Relaxed surfaces of FeB (R-3m)

Miller indices refer to the conventional cell with roughly a = 3.0 Å, c = 13.3 Å. A slab's termination, or an adsorbate's site, needn't be the most stable one. Unless it was free, the lattice is the bulk crystal's, which may come from another functional.

A (0001) slab (4 B and 4 Fe atoms, net moment 0.2 μB), relaxed in r2SCAN:
8
Lattice="2.9575 0 0 -1.4787 2.5613 0 0 0 21.537" pbc="T T F"
Fe 0 1.708 7.12
B 0 0 8.384
B 1.479 0.854 8.366
Fe 0 1.708 9.783
Fe 1.479 0.854 11.754
B 0 0 13.153
B 0 1.708 13.171
Fe 1.479 0.854 14.417

A (0001) slab with H added as an adsorbate (28 B, 28 Fe and 1 H atoms, net moment 1.7 μB), relaxed in r2SCAN with the first 28 atoms held:
57
Lattice="-1.4787 7.6838 0 -7.3937 2.5613 0 0 0 21.537" pbc="T T F"
Fe -2.957 1.708 5.87
Fe -7.394 4.269 5.87
Fe -4.436 4.269 5.87
Fe -1.479 4.269 5.87
Fe -5.915 6.83 5.87
Fe -2.957 6.83 5.87
Fe -7.394 9.391 5.87
B 0 0 7.134
B -1.479 0.854 7.116
B -4.436 2.561 7.134
B -1.479 2.561 7.134
B -5.915 3.415 7.116
B -2.957 3.415 7.116
B -5.915 5.123 7.134
B -2.957 5.123 7.134
B -7.394 5.976 7.116
B -4.436 5.976 7.116
B -1.479 5.976 7.116
B -7.394 7.684 7.134
B -4.436 7.684 7.134
B -5.915 8.538 7.116
Fe -2.957 1.708 8.533
Fe -7.394 4.269 8.533
Fe -4.436 4.269 8.533
Fe -1.479 4.269 8.533
Fe -5.915 6.83 8.533
Fe -2.957 6.83 8.533
Fe -7.394 9.391 8.533
Fe -1.524 0.883 10.51
Fe -5.872 3.44 10.509
Fe -2.96 3.417 10.539
Fe -1.484 5.927 10.51
Fe -7.401 5.996 10.519
Fe -4.452 5.965 10.519
Fe -5.9 8.535 10.519
B -0.003 0.002 11.718
B -4.44 2.564 11.936
B -1.481 2.562 11.936
B -7.398 4.275 11.853
B -5.918 5.121 11.925
B -2.959 5.125 11.936
B -5.918 6.832 11.936
B -2.964 6.829 11.853
B -7.399 7.688 11.926
B -4.436 7.687 11.926
B -7.392 9.392 11.853
B -2.957 1.708 11.975
B -4.442 4.269 11.974
B -1.482 4.274 11.975
Fe -1.393 0.8 13.169
Fe -6.01 3.369 13.169
Fe -2.96 3.417 13.2
Fe -7.388 5.966 13.175
Fe -4.432 5.991 13.175
Fe -1.477 6.082 13.169
Fe -5.932 8.539 13.175
H -0.002 0.002 14.084

A (0001) slab with H added as an adsorbate (28 B, 28 Fe and 1 H atoms, net moment 1.7 μB), relaxed in r2SCAN with the first 28 atoms held:
57
Lattice="-1.4787 7.6838 0 -7.3937 2.5613 0 0 0 21.537" pbc="T T F"
Fe -2.957 1.708 5.87
Fe -7.394 4.269 5.87
Fe -4.436 4.269 5.87
Fe -1.479 4.269 5.87
Fe -5.915 6.83 5.87
Fe -2.957 6.83 5.87
Fe -7.394 9.391 5.87
B 0 0 7.134
B -1.479 0.854 7.116
B -4.436 2.561 7.134
B -1.479 2.561 7.134
B -5.915 3.415 7.116
B -2.957 3.415 7.116
B -5.915 5.123 7.134
B -2.957 5.123 7.134
B -7.394 5.976 7.116
B -4.436 5.976 7.116
B -1.479 5.976 7.116
B -7.394 7.684 7.134
B -4.436 7.684 7.134
B -5.915 8.538 7.116
Fe -2.957 1.708 8.533
Fe -7.394 4.269 8.533
Fe -4.436 4.269 8.533
Fe -1.479 4.269 8.533
Fe -5.915 6.83 8.533
Fe -2.957 6.83 8.533
Fe -7.394 9.391 8.533
Fe -1.82 0.659 10.509
Fe -6.075 3.244 10.5
Fe -3.244 3.258 10.511
Fe -1.725 5.82 10.497
Fe -7.598 5.903 10.488
Fe -4.664 5.858 10.521
Fe -6.135 8.391 10.547
B -7.623 4.131 11.661
B -1.709 2.426 11.823
B -6.14 4.989 11.848
B -1.704 7.545 11.829
B -1.699 4.13 11.911
B -3.182 4.987 11.923
B -7.619 7.546 11.945
B -7.618 9.26 11.936
B -3.181 1.572 11.975
B -4.666 2.427 11.977
B -4.661 4.134 11.954
B -6.139 6.694 11.968
B -3.182 6.699 11.958
B -4.664 7.548 11.997
Fe -1.594 0.778 13.164
Fe -6.24 3.338 13.161
Fe -3.15 3.284 13.176
Fe -7.633 5.734 13.156
Fe -4.669 5.82 13.187
Fe -1.699 5.851 13.169
Fe -6.161 8.404 13.212
H -7.615 4.142 14.076

A (0001) slab (28 B and 28 Fe atoms, net moment 2 μB), relaxed in r2SCAN with the first 28 atoms held:
56
Lattice="-1.4787 7.6838 0 -7.3937 2.5613 0 0 0 21.537" pbc="T T F"
Fe -2.957 1.708 5.87
Fe -7.394 4.269 5.87
Fe -4.436 4.269 5.87
Fe -1.479 4.269 5.87
Fe -5.915 6.83 5.87
Fe -2.957 6.83 5.87
Fe -7.394 9.391 5.87
B 0 0 7.134
B -1.479 0.854 7.116
B -4.436 2.561 7.134
B -1.479 2.561 7.134
B -5.915 3.415 7.116
B -2.957 3.415 7.116
B -5.915 5.123 7.134
B -2.957 5.123 7.134
B -7.394 5.976 7.116
B -4.436 5.976 7.116
B -1.479 5.976 7.116
B -7.394 7.684 7.134
B -4.436 7.684 7.134
B -5.915 8.538 7.116
Fe -2.957 1.708 8.533
Fe -7.394 4.269 8.533
Fe -4.436 4.269 8.533
Fe -1.479 4.269 8.533
Fe -5.915 6.83 8.533
Fe -2.957 6.83 8.533
Fe -7.394 9.391 8.533
Fe -1.817 0.656 10.505
Fe -6.261 3.215 10.505
Fe -3.298 3.216 10.504
Fe -7.739 5.774 10.506
Fe -4.779 5.775 10.504
Fe -1.82 5.777 10.505
Fe -6.259 8.337 10.504
B -3.278 1.521 11.931
B -0.32 1.521 11.943
B -4.76 2.373 11.923
B -1.803 2.373 11.928
B -4.757 4.082 11.932
B -1.799 4.082 11.936
B -6.239 4.934 11.924
B -3.281 4.934 11.924
B -6.235 6.643 11.932
B -3.278 6.643 11.932
B -7.717 7.495 11.926
B -4.76 7.495 11.921
B -1.803 7.495 11.928
B -7.714 9.204 11.936
Fe -1.804 0.665 13.185
Fe -6.232 3.228 13.185
Fe -3.281 3.228 13.184
Fe -7.713 5.791 13.185
Fe -4.757 5.79 13.183
Fe -1.801 5.789 13.185
Fe -6.234 8.35 13.184
